Relaxed structures from a DFT study of these cases:
- the reaction Hf* + F* + HCOOH(g) → Hf(HCOO)* + HF(g) at a top Hf atom (originally bonded to already come out onto the surface, 6.3 Å from its site, and has 6 F) on fluorinated monoclinic HfO2(-111), with 18.3 F per nm²
- the reaction Hf(HCOO)* + 3 F* → Hf vacancy + HfF3(HCOO)(g) at a top Hf atom (originally bonded to already come out onto the surface, 6.3 Å from its site, and has 6 F) on fluorinated monoclinic HfO2(-111), with 18.3 F per nm²
- the reaction Hf* + 4 F* → Hf vacancy + HfF4(g) at a top Hf atom (originally bonded to already come out onto the surface, 6.3 Å from its site, and has 6 F) on fluorinated monoclinic HfO2(-111), with 18.3 F per nm²
- the reaction Hf* + 4 F* + HCOOH(g) → Hf vacancy + HfF3(HCOO)(g) + HF(g) at a top Hf atom (originally bonded to already come out onto the surface, 6.3 Å from its site, and has 6 F) on fluorinated monoclinic HfO2(-111), with 18.3 F per nm²
- a top Hf atom (originally bonded to already come out onto the surface, 6.3 Å from its site, and has 6 F) carrying 1 HCOO (the surface has 1 F fewer) on fluorinated monoclinic HfO2(-111), with 18.3 F per nm²

They can include metastable forms and reference structures, such as a clean host or a free molecule. Learned potentials proposed many of the starting structures, and made any amorphous part.

A slab (CF47HHf36O50), relaxed in r2SCAN+rVV10 with the first 48 atoms held:
135
Lattice="11.8704 0 0 -4.9449 11.0328 0 0 0 30" pbc="T T F"
F 9.338 1.95 6.002
F 3.736 5.632 6
F -1.868 9.308 6
F 6.496 1.331 6.55
F 0.893 5.012 6.549
F 7.156 8.689 6.55
F 2.478 2.904 6.79
F 8.741 6.584 6.793
F 3.136 10.257 6.793
F -0.059 2.375 6.91
F 6.208 6.051 6.912
F 0.603 9.726 6.913
F 7.902 3.656 7.112
F 2.297 7.333 7.113
F -3.308 11.009 7.113
F 10.588 0.273 7.436
F 4.982 3.952 7.436
F -0.624 7.63 7.437
O 4.238 0.622 7.831
Hf 9.644 2.478 7.787
O -1.368 4.301 7.831
Hf 4.039 6.155 7.787
O 4.898 7.978 7.832
Hf -1.566 9.832 7.787
Hf 6.326 0.195 8.047
Hf 0.721 3.875 8.045
Hf 6.986 7.552 8.046
Hf 3.796 2.488 8.232
Hf -1.809 6.166 8.234
Hf 4.457 9.844 8.233
F 8.348 0.873 8.5
F 2.743 4.551 8.499
F -2.862 8.229 8.502
Hf 0.484 0.349 8.714
Hf 6.749 4.027 8.713
Hf 1.143 7.705 8.713
F 1.806 2.053 8.871
O 5.873 2.157 8.941
F 8.072 5.729 8.873
O 0.267 5.835 8.941
F 2.467 9.407 8.875
O 6.533 9.512 8.942
O -0.677 2.062 9.205
O 5.588 5.74 9.205
O -0.017 9.419 9.206
O 8.494 3.226 9.455
O 2.889 6.904 9.455
O -2.716 10.583 9.456
O 3.783 2.908 10.194
O -1.786 6.566 10.167
O 4.483 10.301 10.156
O 6.586 0.218 10.469
O 0.997 3.852 10.52
O 7.274 7.555 10.464
O 0.211 0.262 10.8
O 6.479 3.937 10.817
O 0.872 7.608 10.821
Hf 5.458 1.997 11.113
Hf -0.073 5.651 11.114
Hf 6.16 9.323 11.086
Hf -0.292 2.301 11.249
O 4.875 7.776 11.189
O 4.196 0.425 11.273
O -1.38 4.083 11.348
Hf 5.97 5.996 11.284
Hf 0.371 9.68 11.309
Hf 8.529 3.503 11.514
O 4.033 5.357 11.53
Hf 2.933 7.146 11.519
O -1.572 9.043 11.537
Hf -2.679 10.824 11.502
O 9.627 1.703 11.586
Hf 8.344 0.107 11.678
Hf -2.851 7.477 11.69
Hf 2.763 3.799 11.819
O 8.037 5.543 11.982
O 2.406 9.239 11.959
O 1.72 1.819 12.072
O 7.218 1.906 12.311
O 1.672 5.583 12.329
O -3.971 9.263 12.306
O -1.17 6.542 12.614
O 5.1 10.215 12.614
O 4.456 2.874 12.713
O 5.983 6.267 13.335
F -0.302 2.398 13.354
O 0.453 10.007 13.37
O 3.447 7.584 13.511
O -2.271 10.971 13.612
O 8.589 3.665 13.657
O -3.223 7.312 13.811
O 3.07 11.032 13.851
O 2.27 3.554 13.962
F 0.84 7.429 13.966
Hf 7.698 5.487 14.091
Hf 2.179 9.1 14.083
Hf 1.448 1.563 14.159
F -0.097 4.934 14.258
O -4.745 11.007 14.304
Hf 7.75 2.002 14.433
F 6.34 3.754 14.48
F 6.146 8.673 14.533
F 5.606 1.35 14.602
Hf -1.185 6.815 14.584
Hf -3.533 9.284 14.597
Hf 5.158 10.684 14.578
Hf 4.311 3.315 14.765
O 3.885 5.245 14.838
Hf 1.772 5.474 14.906
O -1.453 8.752 14.939
Hf 4.794 7.03 15.033
O 9.592 1.512 15.146
Hf -0.675 10.63 15.102
F 3.205 1.666 15.331
F 9.32 5.581 15.448
F 3.894 9.26 15.408
F 6.587 5.994 15.702
F 2.591 7.182 15.747
F 1.136 9.612 15.736
F 0.475 2.092 15.917
F -2.709 10.626 15.971
F 0.153 6.463 16.074
F 7.948 8.375 16.222
O 7.288 2.171 16.433
F 1.82 4.408 16.457
F 4.795 3.281 16.604
F 5.784 10.809 16.591
F 4.639 0.181 16.879
F 4.911 7.409 16.884
F -1.615 3.694 17.018
Hf 10.639 1.844 17.084
C 7.584 1.768 17.594
O 8.747 1.482 17.961
H 6.762 1.667 18.309
F -0.286 1.609 18.691

A slab (CF47HHf36O50), relaxed in r2SCAN+rVV10 with the first 48 atoms held:
135
Lattice="11.8704 0 0 -4.9449 11.0328 0 0 0 30" pbc="T T F"
F 9.338 1.95 6.002
F 3.736 5.632 6
F -1.868 9.308 6
F 6.496 1.331 6.55
F 0.893 5.012 6.549
F 7.156 8.689 6.55
F 2.478 2.904 6.79
F 8.741 6.584 6.793
F 3.136 10.257 6.793
F -0.059 2.375 6.91
F 6.208 6.051 6.912
F 0.603 9.726 6.913
F 7.902 3.656 7.112
F 2.297 7.333 7.113
F -3.308 11.009 7.113
F 10.588 0.273 7.436
F 4.982 3.952 7.436
F -0.624 7.63 7.437
O 4.238 0.622 7.831
Hf 9.644 2.478 7.787
O -1.368 4.301 7.831
Hf 4.039 6.155 7.787
O 4.898 7.978 7.832
Hf -1.566 9.832 7.787
Hf 6.326 0.195 8.047
Hf 0.721 3.875 8.045
Hf 6.986 7.552 8.046
Hf 3.796 2.488 8.232
Hf -1.809 6.166 8.234
Hf 4.457 9.844 8.233
F 8.348 0.873 8.5
F 2.743 4.551 8.499
F -2.862 8.229 8.502
Hf 0.484 0.349 8.714
Hf 6.749 4.027 8.713
Hf 1.143 7.705 8.713
F 1.806 2.053 8.871
O 5.873 2.157 8.941
F 8.072 5.729 8.873
O 0.267 5.835 8.941
F 2.467 9.407 8.875
O 6.533 9.512 8.942
O -0.677 2.062 9.205
O 5.588 5.74 9.205
O -0.017 9.419 9.206
O 8.494 3.226 9.455
O 2.889 6.904 9.455
O -2.716 10.583 9.456
O 3.797 2.903 10.173
O -1.81 6.589 10.171
O 4.482 10.29 10.186
O 6.609 0.196 10.477
O 0.97 3.809 10.458
O 7.281 7.575 10.511
O 0.224 0.261 10.814
O 6.486 3.934 10.809
O 0.857 7.642 10.807
Hf 5.51 1.963 11.05
Hf -0.101 5.64 11.079
Hf 6.143 9.33 11.125
Hf -0.291 2.293 11.247
O 4.88 7.769 11.223
O 4.204 0.428 11.261
O -1.392 4.074 11.299
Hf 5.969 5.993 11.286
Hf 0.373 9.675 11.315
Hf 8.533 3.496 11.523
O 4.05 5.342 11.529
Hf 2.907 7.126 11.505
Hf -2.667 10.838 11.509
O 9.644 1.69 11.598
O -1.571 9.046 11.575
Hf 2.726 3.829 11.746
Hf -2.853 7.471 11.744
Hf 8.369 0.108 11.753
O 8.002 5.545 12.027
O 2.418 9.224 11.997
O 1.766 1.834 12.085
O 1.653 5.582 12.104
O 7.221 1.894 12.306
O -3.957 9.288 12.364
O 4.493 2.861 12.618
O -1.18 6.499 12.632
O 5.093 10.183 12.7
F -0.197 2.599 13.319
O 5.907 6.195 13.374
O 0.469 10.068 13.382
O 3.392 7.423 13.516
O 8.714 3.659 13.619
O -2.265 10.958 13.651
O 2.45 3.672 13.886
O -3.216 7.329 13.879
O 8.05 0.006 13.955
F 0.788 7.54 14.002
Hf 7.693 5.385 14.13
Hf 2.19 9.077 14.069
O 0.197 0.128 14.229
Hf 1.47 1.679 14.171
F 0.115 5.017 14.276
Hf 7.753 2.095 14.49
Hf 4.529 3.251 14.508
O 6.431 3.752 14.515
F 6.259 8.634 14.477
Hf -1.11 6.794 14.59
Hf -3.546 9.343 14.558
F 5.669 1.359 14.727
Hf 5.193 10.666 14.704
F 9.816 1.622 14.771
Hf 4.743 6.881 14.946
O -1.49 8.74 15.019
Hf -0.668 10.586 15.107
F 3.968 9.005 15.247
F 3.346 1.746 15.316
O 3.995 5.036 15.278
F -2.468 5.507 15.429
Hf 1.798 5.049 15.488
F 0.945 2.896 15.702
F 6.647 6.098 15.731
F 1.157 9.573 15.741
F 2.605 6.938 15.821
F -2.769 10.664 15.973
F 0.153 6.322 16.197
F 6.424 10.221 16.334
F 7.717 2.389 16.368
F 7.967 8.336 16.44
O 9.007 0.006 16.606
F 5.163 7.648 16.82
F 4.599 0.133 16.894
F 2.065 4.532 17.264
C 4.047 10.686 17.802
Hf 6.585 8.821 17.928
H 8.21 0.079 18.442
O 4.846 9.872 18.37
F -4.149 9.991 18.867
F 6.683 7.334 19.087

A slab (CF47HHf36O50), relaxed in r2SCAN+rVV10 with the first 48 atoms held:
135
Lattice="11.8704 0 0 -4.9449 11.0328 0 0 0 30" pbc="T T F"
F 9.338 1.95 6.002
F 3.736 5.632 6
F -1.868 9.308 6
F 6.496 1.331 6.55
F 0.893 5.012 6.549
F 7.156 8.689 6.55
F 2.478 2.904 6.79
F 8.741 6.584 6.793
F 3.136 10.257 6.793
F -0.059 2.375 6.91
F 6.208 6.051 6.912
F 0.603 9.726 6.913
F 7.902 3.656 7.112
F 2.297 7.333 7.113
F -3.308 11.009 7.113
F 10.588 0.273 7.436
F 4.982 3.952 7.436
F -0.624 7.63 7.437
O 4.238 0.622 7.831
Hf 9.644 2.478 7.787
O -1.368 4.301 7.831
Hf 4.039 6.155 7.787
O 4.898 7.978 7.832
Hf -1.566 9.832 7.787
Hf 6.326 0.195 8.047
Hf 0.721 3.875 8.045
Hf 6.986 7.552 8.046
Hf 3.796 2.488 8.232
Hf -1.809 6.166 8.234
Hf 4.457 9.844 8.233
F 8.348 0.873 8.5
F 2.743 4.551 8.499
F -2.862 8.229 8.502
Hf 0.484 0.349 8.714
Hf 6.749 4.027 8.713
Hf 1.143 7.705 8.713
F 1.806 2.053 8.871
O 5.873 2.157 8.941
F 8.072 5.729 8.873
O 0.267 5.835 8.941
F 2.467 9.407 8.875
O 6.533 9.512 8.942
O -0.677 2.062 9.205
O 5.588 5.74 9.205
O -0.017 9.419 9.206
O 8.494 3.226 9.455
O 2.889 6.904 9.455
O -2.716 10.583 9.456
O 3.787 2.894 10.178
O -1.813 6.575 10.174
O 4.481 10.278 10.177
O 6.599 0.197 10.468
O 0.966 3.809 10.467
O 7.286 7.563 10.511
O 0.226 0.261 10.81
O 6.486 3.932 10.807
O 0.853 7.636 10.807
Hf 5.5 1.968 11.049
Hf -0.098 5.64 11.083
Hf 6.157 9.319 11.102
Hf -0.298 2.291 11.249
O 4.889 7.765 11.234
O 4.2 0.433 11.276
O -1.388 4.069 11.337
Hf 5.964 5.983 11.3
Hf 0.367 9.67 11.314
Hf 8.529 3.493 11.532
O 4.038 5.346 11.511
Hf 2.913 7.129 11.508
Hf -2.668 10.841 11.51
O 9.628 1.687 11.577
O -1.585 9.044 11.568
Hf 8.359 0.101 11.728
Hf -2.856 7.458 11.747
Hf 2.722 3.831 11.76
O 7.996 5.535 12.044
O 2.416 9.22 11.982
O 1.738 1.836 12.109
O 1.655 5.586 12.116
O 7.208 1.889 12.301
O -3.967 9.291 12.366
O 4.518 2.917 12.621
O -1.181 6.498 12.63
O 5.137 10.213 12.656
F -0.277 2.44 13.356
O 5.876 6.119 13.392
O 0.449 10.03 13.366
O 3.426 7.472 13.527
O 8.681 3.63 13.637
O -2.279 10.976 13.65
O 2.426 3.652 13.888
O -3.236 7.304 13.88
O 3.105 11.022 13.904
F 0.795 7.492 13.997
Hf 2.157 9.057 14.066
Hf 1.451 1.663 14.204
Hf 7.663 5.367 14.156
F 0.093 4.978 14.27
O 0.211 0.053 14.462
Hf 7.709 2.043 14.474
Hf 4.523 3.257 14.524
F 6.154 8.633 14.467
Hf -3.499 9.321 14.54
F 5.598 1.32 14.584
Hf -1.116 6.765 14.591
Hf 5.175 10.606 14.643
O 6.447 3.707 14.699
F 9.744 1.533 14.944
Hf 4.722 6.895 15.004
O -1.476 8.714 14.986
Hf -0.658 10.59 15.127
F 3.329 1.779 15.339
O 3.975 5.033 15.282
F 3.821 9.124 15.335
F 9.388 5.49 15.434
Hf 1.782 5.032 15.498
F 0.929 2.902 15.711
F 6.636 6.162 15.731
F 1.111 9.545 15.736
F 2.593 6.93 15.806
F -2.639 10.641 15.984
F 0.15 6.296 16.19
F 7.574 1.763 16.348
F 7.801 8.596 16.337
F 5.641 10.208 16.569
F 5.074 7.693 16.834
F 4.665 0.211 16.874
F 2.067 4.52 17.268
Hf 6.503 8.814 18.085
O -4.399 10.83 18.257
F 6.855 7.017 18.573
C -3.484 10.328 18.963
O -3.536 9.088 19.23
F 5.166 9.279 19.32
H -2.655 10.939 19.335
